Relaxed structures from a DFT study of an O vacancy holding one H in amorphous InGaZnO4 (cooled at 270 K/ps)

They can include metastable forms and reference structures, such as a clean host or a free molecule. Learned potentials proposed many of the starting structures, and made any amorphous part.

A periodic cell (Ga24HIn24O95Zn24, charge +1), relaxed in HSE06:
168
Lattice="13.0541 0 0 0 13.0541 0 0 0 13.0541" pbc="T T T"
O 11.254 4.333 0.189
O 9.82 2.051 0.305
O 4.356 11.834 0.317
In 4.702 6.803 0.451
O 9.993 11.796 0.474
O 7.213 10.281 0.636
O 9.674 8.2 0.754
Zn 3.739 3.44 0.98
Zn 6.764 4.589 1.029
O 0.314 12.212 1.095
In 2.534 12.703 1.058
O 0.073 2.395 1.204
O 2.215 10.02 1.205
Ga 11.308 2.771 1.258
O 4.778 9.236 1.324
In 9.138 10.125 1.333
Zn 9.493 0.391 1.378
O 8.797 4.876 1.364
Zn 12.307 7.046 1.622
Ga 0.438 10.213 1.578
O 3.071 1.623 1.66
Zn 6.62 1.694 1.715
O 6.274 6.317 1.723
O 0.391 5.351 1.891
O 3.098 7.052 1.935
In 5.637 11.097 1.924
O 5.656 3.333 2.034
Zn 9.392 6.676 1.958
Ga 3.197 8.87 2.254
O 12.833 8.69 2.374
O 5.763 0.119 2.535
O 11.061 0.587 2.628
O 2.831 4.258 2.603
O 8.29 1.225 2.669
Ga 1.989 5.875 2.735
Ga 12.618 12.781 2.723
In 1.603 2.482 2.863
O 3.179 12.108 2.938
O 10.977 3.32 2.992
Zn 9.166 4.23 3.135
O 11.038 6.411 3.06
O 9.98 10.011 3.175
O 0.079 11.082 3.369
Zn 4.119 0.683 3.467
Ga 6.629 6.435 3.489
Zn 4.555 3.893 3.585
O 6.889 10.939 3.61
In 12.392 4.809 3.748
O 8.432 6.115 3.726
O 0.741 0.657 3.828
O 3.305 8.993 4.011
In 11.902 9.341 4.079
In 7.097 0.025 4.173
In 9.959 1.562 4.159
O 6.283 8.076 4.18
Zn 1.779 11.989 4.196
O 1.043 6.255 4.285
O 3.582 2.317 4.368
O 5.199 5.595 4.373
O 0.696 3.283 4.641
Ga 9.409 10.888 4.67
O 9.07 12.677 4.688
O 9.056 3.341 4.817
Ga 6.677 9.684 4.944
In 9.988 6.498 5.122
In 4.468 7.604 5.16
Zn 13.029 1.606 5.443
O 5.224 12.807 5.379
O 6.927 1.828 5.506
Zn 2.313 9.65 5.523
O 11.099 10.924 5.522
O 11.444 5.084 5.572
O 10.861 8.3 5.568
O 0.424 9.013 5.597
Ga 1.186 7.267 5.797
O 8.275 9.97 5.795
O 11.196 1.425 5.959
O 5.189 9.638 6.035
O 2.4 11.503 5.965
In 2.571 2.939 6.09
Ga 7.907 3.239 6.21
O 3.225 4.88 6.356
Zn 5.075 4.987 6.369
O 2.814 7.921 6.371
Ga 5.55 1.175 6.486
Zn 4.412 11.422 6.46
Zn 10.751 12.546 6.475
O 6.835 4.559 6.796
Zn 12.253 10.022 6.831
O 1.309 1.223 6.919
O 8.933 6.923 6.869
Zn 9.426 8.789 6.861
O 5.349 6.922 7.085
O 4.24 2.211 7.219
In 12.485 4.611 7.215
O 0.677 6.393 7.336
Zn 1.237 12.311 7.318
O 9.275 0.325 7.357
O 12.304 12.04 7.684
Ga 10.338 1.814 7.786
O 8.972 3.111 7.803
O 1.26 3.715 7.805
In 7.25 6.413 7.848
Zn 2.404 5.42 8.009
In 4.893 8.774 8.038
O 6.162 0.607 8.16
O 4.681 10.853 8.329
O 11.777 2.955 8.351
O 12.479 9.127 8.54
Zn 7.901 12.904 8.48
Ga 1.157 2.081 8.631
Zn 12.53 7.239 8.649
O 9.651 9.679 8.634
O 6.883 8.405 8.794
O 11.753 5.596 8.998
O 1.786 11.445 8.952
In 4.697 1.633 9.185
O 3.217 8.493 9.238
Ga 12.025 12.797 9.377
O 10.58 0.879 9.492
Ga 8.484 3.679 9.498
Ga 8.019 9.646 9.492
O 7.521 5.221 9.557
O 7.362 11.383 9.559
O 0.453 0.779 9.74
O 2.702 1.975 9.749
In 1.51 9.543 9.749
Ga 11.141 9.769 9.687
O 3.035 5.452 9.813
Ga 5.52 11.369 9.827
Ga 11.659 4.038 9.924
O 8.034 2.069 10.404
In 2.331 12.806 10.384
O 11.655 11.345 10.47
O 4.563 12.865 10.474
Zn 3.311 7.142 10.557
O 5.215 2.952 10.651
O 10.002 3.734 10.704
O 11.176 8.49 11.022
O 12.967 3.619 11.088
In 3.447 3.973 11.15
In 10.064 1.639 11.337
Zn 7.304 6.044 11.31
O 8.415 9.136 11.271
O 5.471 10.155 11.277
O 2.18 10.799 11.509
Ga 6.754 2.653 11.62
O 9.238 6.214 11.789
Ga 12.973 8.434 11.754
O 11.893 0.762 12.002
Ga 9.7 7.93 11.979
H 1.412 10.675 12.098
In 0.615 1.919 12.218
O 6.292 7.432 12.157
Ga 6.787 9.2 12.226
Zn 5.17 0.1 12.316
O 2.07 0.481 12.258
O 7.547 4.18 12.28
O 3.39 7.865 12.257
O 2.006 3.631 12.613
In 3.77 9.884 12.569
In 11.836 11.845 12.565
Ga 9.493 4.596 12.669
O 6.434 1.346 12.836
O 4.521 4.8 12.805
In 0.235 4.859 12.846
O 12.841 6.907 12.759
O 12.784 9.985 12.862

A periodic cell (Ga24HIn24O95Zn24, charge +1), relaxed in r2SCAN:
168
Lattice="13.0541 0 0 0 13.0541 0 0 0 13.0541" pbc="T T T"
O 12.783 6.897 0.04
O 11.201 4.305 0.208
O 9.701 2.091 0.277
O 12.242 10.024 0.264
O 4.303 11.796 0.294
In 4.645 6.842 0.428
O 9.84 11.867 0.431
O 9.951 8.185 0.604
O 7.204 10.13 0.702
Zn 3.765 3.455 1.019
Zn 6.7 4.609 0.964
O 0.014 2.39 1.126
O 2.121 10.035 1.107
O 0.316 12.259 1.082
In 2.535 12.721 1.073
O 4.68 9.187 1.174
Ga 11.232 2.701 1.25
O 8.775 4.868 1.347
In 9.163 10.129 1.348
Zn 9.344 0.417 1.355
Zn 6.612 1.677 1.726
O 6.278 6.35 1.659
Ga 0.406 10.283 1.683
O 3.103 1.633 1.789
Zn 9.587 6.573 1.904
In 5.557 11.002 1.939
O 5.677 3.32 2.007
O 0.509 5.145 2.019
Zn 12.653 6.949 2.03
O 3.047 7.007 1.956
Ga 3.107 8.856 2.157
O 5.77 0.063 2.477
O 11.03 0.657 2.507
O 0.017 8.684 2.565
O 8.269 1.267 2.708
In 1.468 2.546 2.696
Ga 12.585 12.848 2.688
O 2.941 4.165 2.764
Ga 2.099 5.776 2.886
O 3.189 12.072 2.924
O 10.951 3.297 2.991
Zn 9.083 4.166 3.11
O 11.115 6.375 3.106
O 10.068 10.005 3.18
Ga 6.688 6.444 3.418
O 0.025 11.164 3.397
Zn 4.138 0.664 3.456
Zn 4.722 3.813 3.65
O 6.904 10.908 3.585
O 8.488 6.109 3.672
O 0.728 0.717 3.777
In 12.373 4.713 3.821
O 3.395 9.078 3.901
O 6.341 8.092 4.11
In 9.952 1.532 4.167
In 11.969 9.349 4.198
Zn 1.77 12.051 4.17
In 7.086 13.027 4.17
O 5.261 5.594 4.312
O 1.034 6.27 4.322
O 4.044 2.242 4.648
O 0.777 3.281 4.613
O 9.105 12.632 4.634
Ga 9.504 10.86 4.722
O 9.065 3.339 4.819
Ga 6.757 9.668 4.941
In 4.51 7.608 5.048
In 9.992 6.442 5.135
O 5.173 12.801 5.297
Zn 13.024 1.649 5.42
Zn 2.383 9.698 5.421
O 6.926 1.778 5.475
O 11.424 4.989 5.623
O 10.907 8.217 5.566
O 0.495 9.043 5.627
O 11.165 10.86 5.675
Ga 1.241 7.295 5.837
O 8.356 9.916 5.813
O 2.454 11.554 5.882
O 11.219 1.387 5.951
In 2.576 3.046 6.042
O 5.268 9.671 6.033
Ga 5.309 1.348 6.244
Ga 7.894 3.171 6.194
O 3.202 5.014 6.279
Zn 5.071 4.969 6.329
O 2.897 7.972 6.286
Zn 4.47 11.47 6.49
Zn 10.845 12.505 6.565
O 6.832 4.509 6.748
O 1.304 1.391 6.863
O 5.473 6.875 6.939
O 9.048 6.895 6.931
Zn 9.592 8.779 6.919
Zn 12.596 10.117 7.035
Zn 1.355 12.508 7.209
O 9.304 0.29 7.324
O 4.227 2.431 7.278
In 12.52 4.637 7.268
O 0.707 6.433 7.37
H 1.343 10.156 7.714
Ga 10.355 1.795 7.786
O 8.96 3.064 7.789
O 1.303 3.786 7.849
In 7.329 6.329 7.8
O 12.482 12.113 7.766
O 5.996 0.537 7.923
Zn 2.459 5.462 8.021
In 5.078 8.649 7.958
Zn 7.749 12.936 8.222
O 11.769 2.96 8.367
O 4.643 10.713 8.382
Zn 12.491 7.248 8.648
O 2.68 12.454 8.571
Ga 1.25 2.127 8.657
O 12.415 9.068 8.669
O 9.695 9.692 8.694
O 7 8.325 8.762
O 11.724 5.61 9.023
In 2.542 10.262 8.982
In 4.687 1.597 9.133
O 3.399 8.374 9.128
Ga 8.017 9.681 9.43
O 7.326 11.393 9.394
O 10.605 0.858 9.479
Ga 8.44 3.62 9.477
O 7.459 5.146 9.533
Ga 12.096 12.842 9.466
O 3.071 5.464 9.814
Ga 11.177 9.77 9.794
Ga 5.532 11.398 9.84
O 0.493 0.882 9.852
O 2.728 2.177 9.857
Ga 11.619 4.042 9.936
O 7.998 1.996 10.356
Zn 3.292 7.165 10.545
In 2.47 12.944 10.514
O 4.763 12.945 10.539
O 5.232 2.918 10.641
O 11.708 11.365 10.552
O 9.954 3.707 10.704
O 2.342 10.855 10.967
O 12.963 3.718 11.095
In 3.429 3.937 11.14
O 11.021 8.466 11.133
In 9.963 1.585 11.309
Zn 7.142 5.919 11.281
O 8.276 9.209 11.257
O 5.423 10.18 11.271
Ga 6.73 2.562 11.608
O 9.094 6.14 11.775
Ga 9.381 7.875 11.826
O 11.824 0.831 12.018
In 0.584 1.961 12.098
O 6.227 7.396 12.084
O 3.27 7.861 12.243
Ga 6.644 9.187 12.239
O 2.1 0.602 12.35
O 7.504 4.108 12.262
In 3.532 9.932 12.403
Zn 5.306 13.05 12.402
Ga 9.434 4.495 12.648
In 11.768 11.937 12.631
O 1.999 3.654 12.689
O 4.54 4.791 12.82
Ga 11.824 8.36 12.804
O 6.57 1.258 12.863
In 0.186 4.827 12.944

A periodic cell (Ga24HIn24O95Zn24, charge +1), relaxed in HSE06:
168
Lattice="13.0541 0 0 0 13.0541 0 0 0 13.0541" pbc="T T T"
O 12.781 6.899 0.024
O 11.196 4.34 0.204
O 12.292 10.033 0.22
O 9.747 2.079 0.278
O 4.295 11.809 0.302
In 4.646 6.832 0.418
O 9.874 11.858 0.433
O 9.966 8.206 0.603
O 7.22 10.141 0.707
Zn 3.765 3.463 1.014
Zn 6.718 4.614 0.983
O 0.004 2.394 1.128
O 2.124 10.012 1.118
O 0.316 12.258 1.091
In 2.53 12.738 1.069
Ga 11.237 2.754 1.246
O 4.692 9.215 1.181
O 8.781 4.87 1.35
In 9.175 10.14 1.339
Zn 9.394 0.42 1.368
Zn 6.62 1.673 1.726
O 6.261 6.349 1.669
Ga 0.411 10.278 1.678
O 3.08 1.643 1.766
Zn 9.578 6.578 1.911
O 3.055 7.009 1.945
In 5.565 11.021 1.928
O 5.68 3.321 2.001
O 0.497 5.153 2
Zn 12.626 6.941 2.021
Ga 3.131 8.853 2.158
O 5.765 0.069 2.487
O 12.988 8.694 2.537
O 11.026 0.615 2.573
O 8.272 1.246 2.707
In 1.463 2.542 2.692
O 2.923 4.168 2.739
Ga 12.592 12.835 2.699
Ga 2.09 5.779 2.854
O 3.178 12.099 2.912
O 10.96 3.296 2.993
Zn 9.111 4.175 3.126
O 11.102 6.346 3.107
O 10.043 10.034 3.176
Zn 4.132 0.684 3.446
Ga 6.679 6.449 3.424
O 0.04 11.151 3.394
Zn 4.704 3.822 3.632
O 6.866 10.919 3.59
O 8.478 6.105 3.682
O 0.731 0.715 3.773
In 12.38 4.712 3.822
O 3.385 9.067 3.903
O 6.338 8.093 4.117
In 9.938 1.51 4.18
In 11.95 9.366 4.191
Zn 1.776 12.05 4.164
In 7.071 13.03 4.171
O 5.247 5.607 4.312
O 1.034 6.261 4.297
O 4.019 2.256 4.627
O 0.775 3.277 4.592
Ga 9.492 10.871 4.727
O 9.067 12.635 4.662
O 9.066 3.313 4.824
Ga 6.746 9.674 4.933
In 9.996 6.448 5.131
In 4.514 7.627 5.055
O 5.186 12.798 5.325
Zn 13.024 1.651 5.412
Zn 2.351 9.664 5.425
O 6.914 1.783 5.474
O 10.857 8.242 5.525
O 11.443 5.018 5.619
O 0.467 9.01 5.62
O 11.158 10.868 5.661
Ga 1.231 7.266 5.82
O 8.338 9.925 5.805
O 2.439 11.525 5.877
O 11.218 1.385 5.952
In 2.588 3.017 6.034
O 5.263 9.658 6.036
Ga 7.887 3.169 6.192
Ga 5.338 1.317 6.288
O 3.209 4.961 6.312
Zn 5.076 4.998 6.317
O 2.884 7.934 6.263
Zn 4.446 11.446 6.468
Zn 10.87 12.509 6.572
O 6.835 4.514 6.739
O 1.315 1.38 6.849
O 5.49 6.89 6.938
O 9.043 6.885 6.918
Zn 9.557 8.776 6.909
Zn 12.584 10.103 7.029
Zn 1.364 12.497 7.216
O 4.2 2.358 7.282
In 12.499 4.637 7.279
O 9.329 0.269 7.355
O 0.703 6.413 7.356
H 1.376 10.107 7.726
Ga 10.341 1.796 7.79
O 8.925 3.039 7.798
O 1.268 3.76 7.846
In 7.335 6.321 7.792
O 12.491 12.101 7.772
O 6.042 0.577 7.963
Zn 2.436 5.42 8.03
In 5.11 8.656 7.963
Zn 7.774 12.921 8.255
O 11.709 2.996 8.359
O 4.66 10.713 8.383
Ga 1.294 2.104 8.643
O 2.674 12.431 8.585
Zn 12.531 7.249 8.65
O 12.411 9.068 8.667
O 9.693 9.684 8.7
O 7.016 8.323 8.76
O 11.747 5.62 9.038
In 2.567 10.255 8.989
O 3.441 8.384 9.126
In 4.704 1.603 9.151
Ga 8.024 9.675 9.444
O 7.325 11.38 9.412
O 10.62 0.877 9.489
Ga 8.44 3.62 9.483
O 7.468 5.151 9.525
Ga 12.101 12.849 9.466
O 0.506 0.88 9.825
O 3.04 5.462 9.832
Ga 11.18 9.775 9.788
Ga 5.532 11.392 9.848
O 2.747 2.168 9.857
Ga 11.612 4.052 9.936
O 8.017 2.012 10.388
Zn 3.295 7.173 10.536
O 11.704 11.37 10.543
In 2.467 12.935 10.514
O 4.759 12.941 10.532
O 5.235 2.926 10.648
O 9.951 3.724 10.711
O 2.371 10.849 10.965
O 12.927 3.705 11.115
In 3.426 3.94 11.137
O 11.023 8.48 11.134
In 9.993 1.609 11.312
Zn 7.149 5.932 11.273
O 8.27 9.206 11.265
O 5.428 10.195 11.294
Ga 6.735 2.576 11.618
O 9.09 6.165 11.779
Ga 9.394 7.894 11.834
O 11.846 0.816 11.992
In 0.581 1.966 12.108
O 6.234 7.403 12.1
O 3.299 7.872 12.239
O 2.069 0.584 12.338
O 7.506 4.123 12.268
Ga 6.644 9.192 12.255
In 3.535 9.937 12.418
Zn 5.3 13.053 12.391
Ga 9.431 4.528 12.642
In 11.784 11.937 12.619
O 1.98 3.66 12.66
O 4.515 4.799 12.807
Ga 11.846 8.374 12.79
O 6.55 1.273 12.862
In 0.184 4.841 12.928
